Relaxed surfaces of Sc4As2O (I4/mmm)

Miller indices refer to the conventional cell with roughly a = 4.1 Å, c = 14.6 Å. A slab's termination, or an adsorbate's site, needn't be the most stable one. Unless it was free, the lattice is the bulk crystal's, which may come from another functional.

A (107) slab (12 As, 6 O and 24 Sc atoms), relaxed in r2SCAN+rVV10 with the first 17 atoms held:
42
Lattice="4.0742 0 0 -2.0371 16.0612 0 0 0 25.6992" pbc="T T F"
Sc 2.037 4.005 10.75
Sc 0 8.827 11.199
O 2.037 8.827 11.199
Sc 2.037 13.648 11.649
Sc 2.037 7.018 12.137
As 0 11.57 12.067
As 0 2.465 12.207
Sc 2.037 0.388 12.625
Sc 0 5.209 13.074
O 2.037 5.209 13.074
Sc 2.037 10.031 13.524
As 0 7.953 13.941
Sc 2.037 3.401 14.012
As 2.037 14.909 14.082
Sc 0 12.831 14.5
Sc 0 1.592 14.949
O 2.037 1.592 14.949
Sc 2.037 0.374 7.37
O 0 0.191 7.567
Sc 0 4.586 8.108
As 2.037 2.814 8.355
As 0 9.554 8.546
Sc 2.037 14.438 8.462
Sc 2.037 7.466 8.891
Sc 0 12.386 9.091
O 2.037 12.558 9.365
Sc 0 1.349 9.643
Sc 2.037 10.574 10.046
As 0 15.261 10.201
As 0 6.075 10.368
Sc 2.037 6.395 15.329
As 0 4.348 15.805
As 2.037 11.22 15.969
Sc 0 15.828 16.042
Sc 0 9.115 16.383
O 0 13.794 16.737
Sc 2.037 14.007 17.04
Sc 2.037 2.839 17.203
As 0 0.814 17.58
As 2.037 7.723 17.706
Sc 0 11.95 17.792
Sc 0 6.019 17.992

A (109) slab (28 As, 14 O and 56 Sc atoms), relaxed in r2SCAN+rVV10 with the first 36 atoms held:
98
Lattice="4.0742 0 0 0 39.5351 0 0 0 25.5626" pbc="T T F"
As 0 18.638 10.858
As 2.037 38.406 10.858
Sc 0 12.21 11.258
O 2.037 12.21 11.258
O 0 31.978 11.258
Sc 2.037 31.978 11.258
As 0 5.782 11.658
As 2.037 25.55 11.658
Sc 2.037 3.674 11.877
Sc 0 23.441 11.877
Sc 2.037 10.321 12.02
Sc 0 30.088 12.02
Sc 2.037 16.967 12.163
Sc 0 36.735 12.163
As 0 14.859 12.382
As 2.037 34.627 12.382
Sc 0 8.431 12.781
O 2.037 8.431 12.781
O 0 28.199 12.781
Sc 2.037 28.199 12.781
As 0 2.003 13.181
As 2.037 21.771 13.181
Sc 0 19.663 13.4
Sc 2.037 39.43 13.4
Sc 2.037 6.542 13.543
Sc 0 26.309 13.543
Sc 2.037 13.189 13.686
Sc 0 32.956 13.686
As 0 11.081 13.905
As 2.037 30.848 13.905
Sc 0 4.652 14.305
O 2.037 4.652 14.305
O 0 24.42 14.305
Sc 2.037 24.42 14.305
As 2.037 17.992 14.704
As 0 37.76 14.704
Sc 0 2.241 7.346
Sc 0 8.104 7.803
Sc 2.037 27.789 7.831
As 2.037 6.376 7.93
As 0 26.066 7.962
Sc 2.037 0.188 8.084
Sc 0 20.219 8.178
O 0 0.32 8.308
O 2.037 19.96 8.348
As 0 13.181 8.682
As 2.037 32.951 8.688
Sc 2.037 11.132 8.877
Sc 0 30.899 8.881
Sc 2.037 18.055 9.028
Sc 0 37.851 9.047
Sc 0 4.862 9.114
Sc 2.037 24.517 9.109
As 2.037 2.769 9.295
As 0 22.514 9.418
Sc 0 15.933 9.472
Sc 2.037 35.77 9.454
O 2.037 16.098 9.756
O 0 35.877 9.772
As 2.037 29.3 10.148
As 0 9.541 10.15
Sc 2.037 14.075 10.314
Sc 0 33.852 10.306
Sc 2.037 7.464 10.427
Sc 0 27.211 10.431
Sc 2.037 20.876 10.549
Sc 0 1.111 10.556
Sc 0 15.754 15.014
Sc 2.037 35.519 15.006
Sc 2.037 9.419 15.132
Sc 0 29.166 15.135
Sc 0 22.555 15.248
Sc 2.037 2.778 15.257
As 0 7.33 15.415
As 2.037 27.089 15.413
O 2.037 0.753 15.791
O 0 20.532 15.807
Sc 0 0.86 16.109
As 2.037 14.116 16.145
Sc 2.037 20.697 16.09
As 0 33.861 16.267
Sc 2.037 31.768 16.449
Sc 0 12.113 16.454
Sc 0 18.575 16.535
Sc 2.037 38.315 16.516
Sc 2.037 5.731 16.682
Sc 0 25.498 16.685
As 0 3.679 16.875
As 2.037 23.449 16.881
O 0 16.67 17.215
O 2.037 36.31 17.255
Sc 2.037 16.411 17.384
Sc 0 36.442 17.479
As 2.037 10.564 17.6
As 0 30.254 17.633
Sc 0 8.841 17.732
Sc 2.037 28.526 17.76
Sc 2.037 34.389 18.216

A (1 0 11) slab (18 As, 9 O and 36 Sc atoms), relaxed in r2SCAN+rVV10 with the first 21 atoms held:
63
Lattice="4.0742 0 0 -2.0371 23.5955 0 0 0 25.8133" pbc="T T F"
Sc 2.037 13.922 11.278
As 0 5.547 11.9
Sc 0 11.988 11.916
O 2.037 11.988 11.916
As 0 18.428 11.932
Sc 2.037 20.546 11.85
Sc 2.037 3.43 11.983
Sc 2.037 10.053 12.554
Sc 2.037 16.677 13.126
As 0 1.678 13.176
Sc 0 8.119 13.193
O 2.037 8.119 13.193
As 0 14.559 13.209
Sc 0 23.156 13.259
Sc 2.037 6.184 13.831
Sc 2.037 12.808 14.402
Sc 0 4.249 14.469
O 2.037 4.249 14.469
As 0 10.69 14.485
Sc 0 19.287 14.535
As 2.037 21.405 14.453
Sc 0 2.334 7.345
Sc 2.037 0.241 7.972
O 0 0.366 8.167
As 2.037 6.421 8.239
Sc 0 8.17 8.201
As 0 17.087 8.206
Sc 2.037 15.194 8.423
Sc 2.037 21.929 8.824
Sc 0 19.84 9.113
As 2.037 2.737 9.331
Sc 0 4.82 9.301
As 0 13.292 9.337
Sc 2.037 11 9.432
O 2.037 19.924 9.471
Sc 2.037 17.876 9.929
Sc 0 1.004 10.482
As 0 9.405 10.648
Sc 0 15.854 10.729
O 2.037 15.905 10.656
As 0 22.421 10.675
Sc 2.037 7.338 10.795
Sc 2.037 2.321 15.109
Sc 2.037 8.918 15.589
Sc 0 0.365 15.669
As 0 6.843 15.74
As 2.037 17.408 15.727
O 2.037 0.37 15.78
Sc 0 15.215 15.924
Sc 0 21.973 16.456
As 2.037 13.529 16.939
O 0 19.923 16.937
Sc 2.037 5.264 16.966
As 0 2.963 17.059
Sc 0 11.524 17.102
Sc 2.037 20.075 17.255
Sc 0 17.93 17.585
Sc 2.037 1.058 17.981
As 2.037 9.892 18.12
Sc 0 8.141 18.164
O 0 16.006 18.198
As 2.037 22.762 18.208
Sc 2.037 15.739 18.324

A (217) slab (16 As, 8 O and 32 Sc atoms), relaxed in r2SCAN+rVV10 with the first 21 atoms held:
56
Lattice="9.1103 0 0 0.911 9.7615 0 0 0 25.6052" pbc="T T F"
As 8.199 0.247 10.847
Sc 9.11 2.976 10.899
As 0.911 5.705 10.95
Sc 3.644 6.743 11.258
Sc 2.733 3.571 11.588
O 7.288 3.571 11.588
Sc 1.822 0.399 11.919
As 4.555 1.437 12.227
Sc 5.466 4.166 12.278
As 6.377 6.895 12.33
Sc 9.11 7.933 12.637
O 3.644 4.761 12.968
Sc 8.199 4.761 12.968
Sc 7.288 1.589 13.299
As 0.911 2.627 13.606
Sc 1.822 5.357 13.658
As 2.733 8.086 13.709
Sc 5.466 9.124 14.017
Sc 4.555 5.952 14.347
O 9.11 5.952 14.347
Sc 3.644 2.78 14.678
Sc 5.123 9.723 7.513
O 0.944 9.443 7.789
Sc 7.327 0.35 8.061
As 6.968 7.719 8.069
Sc 4.425 6.795 8.179
As 8.414 3.292 8.29
Sc 1.098 1.164 8.6
Sc 1.807 4.724 8.587
O 5.464 1.066 8.741
Sc 1.17 7.926 9.132
Sc 3.709 1.918 9.534
As 4.535 4.57 9.643
As 3.707 8.897 9.625
Sc 7.315 5.696 9.88
Sc 6.419 2.466 10.021
O 1.826 2.056 10.418
Sc 6.341 9.054 10.536
As 6.394 3.809 14.964
Sc 7.242 6.595 15.017
As 8.195 9.25 15.043
Sc 0.956 0.491 15.459
O 5.415 7.224 15.772
Sc 9.14 3.921 15.927
Sc 0.874 7.069 15.875
As 2.743 4.968 16.338
As 3.738 0.611 16.375
Sc 6.417 1.597 16.616
Sc 3.564 7.758 16.607
O 1.737 8.585 16.949
Sc 5.478 5.14 17.227
Sc 6.315 8.374 17.331
As 9.051 1.965 17.692
Sc 2.593 2.579 17.675
As 8.075 6.34 17.663
Sc 9.272 9.193 17.986

A (305) slab (18 As, 9 O and 36 Sc atoms), relaxed in r2SCAN+rVV10 with the first 21 atoms held:
63
Lattice="4.0742 0 0 -2.0371 24.3992 0 0 0 25.6211" pbc="T T F"
Sc 2.037 23.549 11.152
As 0 4.869 11.538
Sc 2.037 9.945 11.628
O 0 15.132 11.769
Sc 2.037 15.132 11.769
Sc 2.037 20.32 11.911
As 2.037 0.996 12.001
Sc 2.037 6.716 12.386
As 2.037 12.435 12.772
Sc 0 17.511 12.862
Sc 0 22.698 13.003
O 2.037 22.698 13.003
Sc 2.037 3.487 13.145
As 0 8.563 13.235
Sc 0 14.282 13.62
As 0 20.001 14.006
Sc 0 0.678 14.096
Sc 0 5.865 14.237
O 2.037 5.865 14.237
Sc 0 11.053 14.379
As 2.037 16.129 14.469
Sc 0 1.081 7.663
Sc 2.037 17.585 7.871
As 0 6.452 8.136
O 0 17.39 8.189
Sc 2.037 8.248 8.483
Sc 2.037 11.551 8.483
As 2.037 2.416 8.646
Sc 2.037 21.556 8.673
O 2.037 23.646 8.66
As 2.037 14.069 9.218
Sc 0 24.145 9.303
Sc 2.037 4.96 9.375
As 0 10.197 9.487
Sc 0 19.078 9.596
Sc 0 15.882 9.696
As 0 21.625 10.468
Sc 0 2.306 10.639
Sc 0 7.55 10.592
O 2.037 7.913 10.597
Sc 0 12.67 10.832
As 2.037 17.735 10.895
Sc 2.037 21.811 14.95
As 0 3.266 15.137
Sc 2.037 8.322 15.167
O 0 13.098 15.417
Sc 2.037 13.44 15.428
Sc 2.037 18.654 15.515
As 0 23.764 15.517
Sc 2.037 5.123 16.324
Sc 2.037 1.898 16.423
As 2.037 10.785 16.503
Sc 0 15.973 16.742
As 0 6.924 16.787
Sc 0 21.017 17.002
O 2.037 21.789 17.155
As 0 18.454 17.337
Sc 2.037 23.836 17.311
Sc 0 9.436 17.527
Sc 0 12.693 17.529
O 2.037 3.612 17.822
As 2.037 14.479 17.915
Sc 0 3.396 18.123

A (104) slab (16 As, 8 O and 32 Sc atoms), relaxed in r2SCAN+rVV10 with the first 21 atoms held:
56
Lattice="4.0742 0 0 0 22.0015 0 0 0 25.4151" pbc="T T F"
As 2.037 13.091 10.848
Sc 2.037 4.965 10.985
O 0 15.966 10.985
Sc 2.037 15.966 10.985
As 2.037 18.84 11.122
Sc 2.037 8.233 11.556
Sc 0 11.189 11.784
As 0 0.582 12.217
Sc 0 3.456 12.354
O 2.037 3.456 12.354
Sc 0 14.457 12.354
As 0 6.331 12.491
Sc 0 17.724 12.924
Sc 2.037 20.681 13.152
As 2.037 10.074 13.586
Sc 2.037 1.947 13.723
O 0 12.948 13.723
Sc 2.037 12.948 13.723
As 2.037 15.822 13.859
Sc 2.037 5.215 14.293
Sc 0 8.172 14.521
Sc 0 1.353 7.767
Sc 2.037 4.062 7.912
Sc 2.037 7.818 8.232
As 2.037 15.851 8.207
Sc 2.037 19.161 8.184
O 0 19.063 8.446
As 2.037 21.776 8.547
O 2.037 5.876 8.844
Sc 2.037 11.015 9.145
Sc 0 13.927 9.08
Sc 0 17.199 9.279
Sc 0 6.232 9.549
As 0 3.362 9.607
As 0 9.138 9.688
Sc 0 20.617 10.13
Sc 2.037 1.626 10.507
O 2.037 0.154 14.848
Sc 0 0.47 15.017
As 0 19.574 14.957
As 0 3.274 15.174
Sc 0 11.439 15.2
Sc 0 14.684 15.698
Sc 2.037 17.785 15.919
As 2.037 7.086 16.325
O 0 9.702 16.436
As 2.037 12.811 16.466
Sc 2.037 9.991 16.654
Sc 2.037 21.101 16.695
Sc 2.037 2.535 17.04
Sc 0 5.304 16.954
As 0 16.598 17.367
O 2.037 19.303 17.637
As 0 0.547 17.73
Sc 0 8.229 17.941
Sc 0 19.043 17.931
